Relaxed structures from a DFT study of interstitial N at the ⟨100⟩ edge dislocation in Mo (Im-3m)

They can include metastable forms and reference structures, such as a clean host or a free molecule. Learned potentials proposed many of the starting structures, and made any amorphous part.

The defect in the dipole's cell (Mo588N), relaxed in PBEsol with the first 380 atoms held:
589
Lattice="33.1361 0 0 0.0801 30.9729 2.2131 0 0 8.8525" pbc="T T T"
Mo 2.434 0.115 2.214
Mo 5.752 0.269 2.214
Mo 12.323 0.321 2.215
Mo 9.05 0.395 2.215
Mo 30.522 2.029 2.214
Mo 0.67 2.172 2.214
Mo 3.99 2.324 2.214
Mo 14.122 2.3 2.215
Mo 7.349 2.524 2.214
Mo 10.694 2.629 2.215
Mo 19.206 4.133 2.215
Mo 28.83 4.128 2.214
Mo 15.973 4.303 2.215
Mo 32.056 4.253 2.214
Mo 2.166 4.386 2.214
Mo 5.458 4.538 2.214
Mo 12.685 4.525 2.216
Mo 8.857 4.796 2.215
Mo 24.039 6.228 2.215
Mo 20.884 6.273 2.215
Mo 27.196 6.273 2.215
Mo 17.724 6.394 2.215
Mo 30.359 6.372 2.214
Mo 0.39 6.494 2.215
Mo 3.573 6.622 2.215
Mo 11.289 6.626 2.218
Mo 14.548 6.554 2.215
Mo 6.757 6.777 2.215
Mo 19.416 8.543 2.215
Mo 22.511 8.459 2.215
Mo 25.614 8.457 2.215
Mo 28.721 8.528 2.214
Mo 31.82 8.642 2.214
Mo 16.344 8.687 2.215
Mo 1.76 8.773 2.214
Mo 13.34 8.846 2.216
Mo 4.787 8.926 2.214
Mo 7.712 9.121 2.216
Mo 10.466 9.086 2.216
Mo 21.018 10.728 2.215
Mo 24.078 10.677 2.214
Mo 27.144 10.715 2.214
Mo 30.202 10.817 2.214
Mo 17.98 10.856 2.215
Mo 0.104 10.951 2.214
Mo 14.979 11.032 2.215
Mo 3.113 11.105 2.214
Mo 12.019 11.245 2.215
Mo 6.087 11.284 2.215
Mo 9.059 11.44 2.216
Mo 22.566 12.93 2.214
Mo 25.606 12.921 2.214
Mo 19.54 13.039 2.215
Mo 28.644 13.005 2.214
Mo 31.664 13.139 2.214
Mo 16.539 13.212 2.215
Mo 1.531 13.295 2.214
Mo 13.554 13.409 2.215
Mo 4.524 13.46 2.214
Mo 7.526 13.598 2.215
Mo 10.556 13.59 2.215
Mo 30.127 15.33 2.214
Mo 33.128 15.487 2.214
Mo 2.993 15.645 2.214
Mo 15.066 15.583 2.214
Mo 6.005 15.781 2.215
Mo 9.036 15.83 2.215
Mo 12.066 15.757 2.214
Mo 31.589 17.68 2.214
Mo 1.456 17.835 2.215
Mo 13.58 17.935 2.214
Mo 4.477 17.969 2.215
Mo 10.555 18.044 2.214
Mo 7.514 18.054 2.215
Mo 2.918 20.157 2.215
Mo 12.102 20.246 2.214
Mo 5.977 20.26 2.215
Mo 9.043 20.297 2.214
Mo 1.3 22.333 2.214
Mo 4.4 22.446 2.214
Mo 7.506 22.517 2.214
Mo 10.61 22.515 2.213
Mo 2.761 24.602 2.214
Mo 5.925 24.702 2.214
Mo 9.081 24.747 2.214
Mo 12.236 24.702 2.214
Mo 1.064 26.721 2.214
Mo 4.29 26.847 2.214
Mo 7.504 26.938 2.214
Mo 10.705 26.945 2.214
Mo 2.599 28.945 2.214
Mo 5.874 29.08 2.214
Mo 12.366 29.101 2.214
Mo 9.124 29.161 2.214
Mo 0.778 0.038 4.427
Mo 4.091 0.192 4.427
Mo 13.983 0.196 4.428
Mo 7.407 0.346 4.428
Mo 10.68 0.395 4.428
Mo 32.161 2.1 4.427
Mo 2.322 2.247 4.427
Mo 15.801 2.174 4.428
Mo 5.661 2.414 4.427
Mo 12.339 2.514 4.428
Mo 9 2.595 4.428
Mo 27.222 4.077 4.428
Mo 17.583 4.215 4.428
Mo 30.44 4.188 4.428
Mo 0.538 4.319 4.428
Mo 14.342 4.405 4.428
Mo 3.791 4.456 4.427
Mo 7.144 4.661 4.428
Mo 10.455 4.899 4.429
Mo 22.459 6.238 4.428
Mo 25.615 6.241 4.428
Mo 19.301 6.326 4.428
Mo 28.774 6.317 4.427
Mo 31.938 6.432 4.428
Mo 16.128 6.475 4.428
Mo 1.97 6.557 4.427
Mo 12.932 6.615 4.43
Mo 5.148 6.69 4.428
Mo 8.415 6.878 4.427
Mo 24.06 8.447 4.428
Mo 20.96 8.493 4.428
Mo 27.167 8.486 4.428
Mo 17.872 8.609 4.428
Mo 30.271 8.582 4.427
Mo 0.225 8.705 4.427
Mo 3.281 8.844 4.428
Mo 14.824 8.769 4.429
Mo 11.86 8.926 4.429
Mo 6.259 9.002 4.428
Mo 9.098 9.301 4.43
Mo 22.546 10.692 4.428
Mo 25.611 10.685 4.427
Mo 19.496 10.786 4.428
Mo 28.675 10.76 4.427
Mo 16.474 10.94 4.428
Mo 31.725 10.88 4.427
Mo 1.613 11.026 4.427
Mo 13.495 11.123 4.428
Mo 4.602 11.191 4.428
Mo 7.555 11.398 4.428
Mo 10.557 11.389 4.429
Mo 24.086 12.912 4.427
Mo 21.05 12.973 4.428
Mo 27.127 12.953 4.427
Mo 18.036 13.118 4.428
Mo 30.156 13.068 4.427
Mo 0.031 13.216 4.427
Mo 15.046 13.31 4.428
Mo 3.028 13.378 4.427
Mo 6.022 13.54 4.428
Mo 12.062 13.508 4.428
Mo 9.043 13.622 4.428
Mo 28.623 15.259 4.427
Mo 31.628 15.407 4.428
Mo 16.56 15.487 4.427
Mo 1.492 15.567 4.427
Mo 4.498 15.715 4.428
Mo 13.567 15.676 4.427
Mo 7.518 15.821 4.428
Mo 10.553 15.811 4.428
Mo 33.089 17.759 4.428
Mo 2.965 17.906 4.428
Mo 5.994 18.022 4.428
Mo 12.071 18.002 4.427
Mo 9.035 18.062 4.428
Mo 1.396 20.094 4.428
Mo 4.446 20.214 4.428
Mo 7.51 20.289 4.427
Mo 10.575 20.283 4.427
Mo 2.85 22.392 4.428
Mo 5.954 22.488 4.427
Mo 9.06 22.527 4.427
Mo 12.161 22.481 4.427
Mo 1.182 24.542 4.427
Mo 4.346 24.657 4.427
Mo 7.506 24.734 4.427
Mo 10.661 24.736 4.427
Mo 2.68 26.786 4.427
Mo 5.898 26.898 4.427
Mo 12.31 26.905 4.427
Mo 9.107 26.956 4.427
Mo 0.96 28.874 4.427
Mo 4.24 29.016 4.427
Mo 7.503 29.132 4.427
Mo 10.745 29.151 4.428
Mo 32.342 30.936 4.427
Mo 2.434 0.115 6.641
Mo 5.753 0.269 6.64
Mo 12.323 0.321 6.641
Mo 9.05 0.395 6.641
Mo 30.522 2.029 6.641
Mo 0.67 2.172 6.641
Mo 3.99 2.324 6.64
Mo 14.122 2.3 6.641
Mo 7.349 2.524 6.641
Mo 10.694 2.629 6.641
Mo 19.206 4.133 6.641
Mo 28.83 4.128 6.641
Mo 15.973 4.303 6.641
Mo 32.056 4.253 6.641
Mo 2.166 4.386 6.641
Mo 5.458 4.538 6.64
Mo 12.685 4.525 6.642
Mo 8.857 4.797 6.641
Mo 24.039 6.228 6.641
Mo 20.884 6.273 6.641
Mo 27.196 6.273 6.641
Mo 17.724 6.394 6.641
Mo 30.359 6.372 6.64
Mo 0.39 6.494 6.641
Mo 3.573 6.622 6.641
Mo 11.289 6.626 6.643
Mo 14.548 6.554 6.642
Mo 6.757 6.777 6.641
Mo 19.416 8.543 6.641
Mo 22.511 8.459 6.641
Mo 25.614 8.457 6.641
Mo 28.721 8.528 6.641
Mo 31.82 8.642 6.64
Mo 16.344 8.687 6.642
Mo 1.76 8.773 6.64
Mo 13.34 8.846 6.643
Mo 4.787 8.926 6.641
Mo 7.712 9.121 6.642
Mo 10.466 9.086 6.643
Mo 21.018 10.728 6.641
Mo 24.078 10.677 6.641
Mo 27.144 10.715 6.64
Mo 30.202 10.817 6.64
Mo 17.98 10.856 6.641
Mo 0.104 10.951 6.64
Mo 14.979 11.032 6.641
Mo 3.113 11.105 6.64
Mo 12.019 11.245 6.641
Mo 6.087 11.284 6.641
Mo 9.059 11.44 6.642
Mo 22.566 12.93 6.641
Mo 25.606 12.921 6.64
Mo 19.54 13.039 6.641
Mo 28.644 13.005 6.64
Mo 31.664 13.139 6.64
Mo 16.539 13.212 6.641
Mo 1.531 13.295 6.64
Mo 13.554 13.409 6.641
Mo 4.524 13.46 6.64
Mo 7.526 13.598 6.641
Mo 10.556 13.59 6.641
Mo 30.127 15.33 6.64
Mo 33.128 15.487 6.64
Mo 2.993 15.645 6.641
Mo 15.066 15.583 6.64
Mo 6.005 15.781 6.641
Mo 9.036 15.83 6.641
Mo 12.066 15.757 6.641
Mo 31.589 17.68 6.641
Mo 1.456 17.835 6.641
Mo 13.58 17.935 6.64
Mo 4.477 17.969 6.641
Mo 10.555 18.044 6.64
Mo 7.514 18.054 6.641
Mo 2.918 20.157 6.641
Mo 12.102 20.246 6.64
Mo 5.977 20.26 6.641
Mo 9.043 20.297 6.64
Mo 1.3 22.333 6.641
Mo 4.4 22.446 6.641
Mo 7.506 22.517 6.64
Mo 10.61 22.515 6.64
Mo 2.761 24.602 6.641
Mo 5.925 24.702 6.64
Mo 9.081 24.747 6.64
Mo 12.236 24.702 6.64
Mo 1.064 26.721 6.64
Mo 4.29 26.847 6.64
Mo 7.504 26.938 6.64
Mo 10.705 26.945 6.64
Mo 2.599 28.945 6.64
Mo 5.874 29.08 6.64
Mo 12.366 29.101 6.641
Mo 9.124 29.161 6.64
Mo 0.778 0.038 8.854
Mo 4.091 0.192 8.854
Mo 13.983 0.196 8.854
Mo 7.407 0.346 8.854
Mo 10.68 0.395 8.855
Mo 32.161 2.1 8.854
Mo 2.322 2.247 8.854
Mo 15.801 2.174 8.855
Mo 5.661 2.414 8.854
Mo 12.339 2.514 8.855
Mo 9 2.595 8.855
Mo 27.222 4.077 8.854
Mo 17.583 4.215 8.854
Mo 30.44 4.188 8.854
Mo 0.538 4.319 8.854
Mo 14.341 4.405 8.855
Mo 3.791 4.456 8.854
Mo 7.144 4.661 8.855
Mo 10.456 4.897 8.856
Mo 22.459 6.238 8.855
Mo 25.615 6.241 8.855
Mo 19.301 6.326 8.855
Mo 28.774 6.317 8.854
Mo 31.938 6.432 8.855
Mo 16.128 6.475 8.855
Mo 1.97 6.557 8.854
Mo 12.932 6.615 8.857
Mo 5.148 6.69 8.855
Mo 8.415 6.878 8.854
Mo 24.06 8.447 8.855
Mo 20.96 8.493 8.855
Mo 27.167 8.486 8.854
Mo 17.872 8.609 8.855
Mo 30.271 8.582 8.854
Mo 0.225 8.705 8.854
Mo 3.281 8.844 8.854
Mo 14.824 8.769 8.856
Mo 11.86 8.926 8.856
Mo 6.259 9.002 8.855
Mo 9.098 9.301 8.856
Mo 22.546 10.692 8.854
Mo 25.611 10.685 8.854
Mo 19.496 10.786 8.855
Mo 28.675 10.76 8.854
Mo 16.474 10.94 8.855
Mo 31.725 10.88 8.854
Mo 1.613 11.026 8.854
Mo 13.495 11.123 8.855
Mo 4.602 11.192 8.854
Mo 7.555 11.398 8.854
Mo 10.557 11.389 8.855
Mo 24.086 12.912 8.854
Mo 21.05 12.973 8.854
Mo 27.127 12.953 8.854
Mo 18.036 13.118 8.855
Mo 30.156 13.068 8.854
Mo 0.031 13.216 8.854
Mo 15.046 13.31 8.855
Mo 3.028 13.378 8.854
Mo 6.022 13.54 8.855
Mo 12.062 13.508 8.855
Mo 9.043 13.622 8.855
Mo 28.623 15.259 8.854
Mo 31.628 15.407 8.854
Mo 16.56 15.487 8.854
Mo 1.492 15.567 8.854
Mo 4.498 15.715 8.855
Mo 13.567 15.676 8.854
Mo 7.518 15.821 8.855
Mo 10.553 15.811 8.854
Mo 33.089 17.759 8.855
Mo 2.965 17.906 8.854
Mo 5.994 18.022 8.855
Mo 12.071 18.002 8.854
Mo 9.035 18.062 8.854
Mo 1.396 20.094 8.855
Mo 4.446 20.214 8.854
Mo 7.51 20.289 8.854
Mo 10.575 20.283 8.854
Mo 2.85 22.392 8.854
Mo 5.954 22.488 8.854
Mo 9.06 22.527 8.854
Mo 12.161 22.481 8.854
Mo 1.182 24.542 8.854
Mo 4.346 24.657 8.854
Mo 7.506 24.734 8.854
Mo 10.661 24.736 8.853
Mo 2.68 26.786 8.854
Mo 5.898 26.898 8.854
Mo 12.31 26.905 8.854
Mo 9.107 26.956 8.854
Mo 0.96 28.874 8.854
Mo 4.24 29.016 8.854
Mo 7.503 29.132 8.854
Mo 10.745 29.151 8.854
Mo 32.342 30.936 8.854
Mo 15.675 0.065 2.215
Mo 23.996 1.808 2.214
Mo 20.756 1.877 2.215
Mo 27.244 1.894 2.213
Mo 17.471 2.065 2.214
Mo 22.417 4.029 2.215
Mo 25.617 4.035 2.215
Mo 24.086 15.146 2.214
Mo 21.057 15.217 2.215
Mo 27.115 15.195 2.214
Mo 18.055 15.388 2.215
Mo 22.566 17.386 2.214
Mo 25.593 17.384 2.214
Mo 28.595 17.515 2.214
Mo 19.567 17.559 2.215
Mo 16.58 17.757 2.215
Mo 24.062 19.551 2.215
Mo 21.099 19.723 2.215
Mo 27.032 19.695 2.212
Mo 18.135 19.932 2.216
Mo 30.008 19.866 2.214
Mo 33.018 20.02 2.215
Mo 15.136 20.114 2.214
Mo 22.648 21.89 2.208
Mo 25.415 21.871 2.213
Mo 28.344 22.046 2.214
Mo 19.766 22.108 2.217
Mo 31.367 22.198 2.214
Mo 16.763 22.28 2.214
Mo 13.699 22.429 2.214
Mo 26.408 24.2 2.235
Mo 29.575 24.346 2.211
Mo 18.544 24.408 2.222
Mo 32.74 24.479 2.214
Mo 15.387 24.578 2.214
Mo 24.256 26.161 2.203
Mo 27.704 26.438 2.218
Mo 20.409 26.454 2.238
Mo 30.967 26.59 2.214
Mo 17.141 26.671 2.215
Mo 13.911 26.842 2.214
Mo 22.435 28.357 2.218
Mo 25.768 28.439 2.206
Mo 18.995 28.68 2.218
Mo 29.143 28.656 2.214
Mo 32.455 28.804 2.214
Mo 15.651 28.912 2.214
Mo 24.069 30.565 2.208
Mo 20.797 30.664 2.222
Mo 27.364 30.703 2.214
Mo 17.442 30.915 2.215
Mo 30.688 30.862 2.215
Mo 21.797 24.326 2.27
Mo 22.378 1.822 4.428
Mo 25.616 1.838 4.427
Mo 19.117 1.964 4.426
Mo 28.88 1.961 4.427
Mo 24.014 4.017 4.428
Mo 20.812 4.069 4.429
Mo 22.569 15.165 4.427
Mo 25.603 15.156 4.426
Mo 19.555 15.295 4.427
Mo 24.079 17.358 4.427
Mo 27.097 17.438 4.426
Mo 21.061 17.464 4.427
Mo 30.092 17.594 4.427
Mo 18.074 17.657 4.427
Mo 15.083 17.853 4.427
Mo 22.564 19.59 4.424
Mo 25.56 19.592 4.428
Mo 19.621 19.839 4.428
Mo 28.519 19.78 4.426
Mo 31.509 19.946 4.427
Mo 16.641 20.027 4.427
Mo 13.621 20.186 4.427
Mo 24.012 21.71 4.43
Mo 21.24 22.034 4.426
Mo 26.868 21.965 4.421
Mo 29.847 22.125 4.426
Mo 18.28 22.194 4.427
Mo 32.9 22.266 4.427
Mo 15.239 22.361 4.427
Mo 24.748 24.113 4.394
Mo 20.142 24.345 4.402
Mo 28.003 24.276 4.42
Mo 31.162 24.414 4.427
Mo 16.97 24.494 4.428
Mo 13.811 24.648 4.426
Mo 22.611 26.109 4.379
Mo 26.032 26.324 4.407
Mo 29.348 26.519 4.425
Mo 18.761 26.567 4.427
Mo 32.591 26.655 4.427
Mo 15.53 26.761 4.427
Mo 24.11 28.359 4.435
Mo 20.768 28.469 4.435
Mo 27.465 28.564 4.425
Mo 30.805 28.731 4.427
Mo 17.313 28.804 4.428
Mo 14.002 29.014 4.428
Mo 22.444 30.575 4.433
Mo 25.712 30.622 4.424
Mo 19.137 30.783 4.428
Mo 29.029 30.784 4.427
Mo 15.676 0.065 6.641
Mo 23.998 1.81 6.641
Mo 20.756 1.876 6.641
Mo 27.245 1.894 6.641
Mo 17.471 2.066 6.641
Mo 22.417 4.029 6.641
Mo 25.617 4.035 6.641
Mo 24.085 15.146 6.64
Mo 21.056 15.216 6.64
Mo 27.115 15.195 6.639
Mo 18.055 15.388 6.641
Mo 22.566 17.386 6.64
Mo 25.593 17.381 6.641
Mo 28.595 17.515 6.64
Mo 19.564 17.556 6.64
Mo 16.579 17.759 6.64
Mo 24.063 19.543 6.64
Mo 21.093 19.713 6.644
Mo 27.033 19.693 6.639
Mo 18.134 19.933 6.641
Mo 30.009 19.864 6.64
Mo 33.018 20.02 6.641
Mo 15.136 20.115 6.64
Mo 22.629 21.833 6.649
Mo 25.413 21.872 6.636
Mo 28.344 22.043 6.637
Mo 19.755 22.115 6.635
Mo 31.367 22.198 6.64
Mo 16.76 22.28 6.641
Mo 13.699 22.43 6.64
Mo 26.441 24.182 6.614
Mo 21.775 24.275 6.641
Mo 29.577 24.347 6.64
Mo 18.543 24.408 6.638
Mo 32.74 24.479 6.64
Mo 15.388 24.58 6.641
Mo 24.322 26.126 6.617
Mo 20.379 26.439 6.629
Mo 27.697 26.438 6.63
Mo 30.965 26.589 6.639
Mo 17.138 26.67 6.643
Mo 13.911 26.842 6.641
Mo 22.414 28.329 6.649
Mo 25.797 28.459 6.639
Mo 18.985 28.678 6.638
Mo 29.148 28.656 6.639
Mo 32.455 28.804 6.641
Mo 15.649 28.912 6.641
Mo 24.071 30.568 6.645
Mo 20.79 30.662 6.635
Mo 27.371 30.707 6.639
Mo 17.441 30.915 6.641
Mo 30.689 30.863 6.64
N 23.276 24.885 7.756
Mo 24.032 21.702 8.847
Mo 24.743 24.143 8.837
Mo 24.103 28.331 8.834
Mo 22.379 1.821 8.854
Mo 25.616 1.838 8.853
Mo 19.117 1.964 8.856
Mo 28.879 1.959 8.854
Mo 24.014 4.017 8.854
Mo 20.812 4.069 8.854
Mo 22.569 15.165 8.854
Mo 25.603 15.156 8.854
Mo 19.555 15.295 8.855
Mo 24.078 17.359 8.855
Mo 27.097 17.436 8.854
Mo 21.059 17.464 8.853
Mo 30.092 17.595 8.854
Mo 18.073 17.657 8.855
Mo 15.083 17.853 8.854
Mo 22.566 19.587 8.858
Mo 25.561 19.59 8.85
Mo 19.618 19.837 8.856
Mo 28.519 19.781 8.852
Mo 31.509 19.947 8.854
Mo 16.64 20.026 8.854
Mo 13.621 20.186 8.853
Mo 21.236 22.017 8.856
Mo 26.877 21.972 8.856
Mo 29.85 22.123 8.852
Mo 18.276 22.192 8.855
Mo 32.901 22.266 8.854
Mo 15.238 22.362 8.854
Mo 20.115 24.315 8.882
Mo 28.01 24.275 8.854
Mo 31.162 24.415 8.853
Mo 16.974 24.496 8.854
Mo 13.813 24.648 8.853
Mo 22.316 26.171 8.914
Mo 26.121 26.33 8.86
Mo 29.357 26.52 8.851
Mo 18.79 26.562 8.86
Mo 32.592 26.655 8.853
Mo 15.537 26.761 8.854
Mo 20.717 28.515 8.855
Mo 27.489 28.57 8.855
Mo 30.807 28.732 8.853
Mo 17.318 28.802 8.854
Mo 14.004 29.014 8.854
Mo 22.439 30.577 8.851
Mo 25.715 30.62 8.854
Mo 19.127 30.791 8.855
Mo 29.031 30.787 8.853
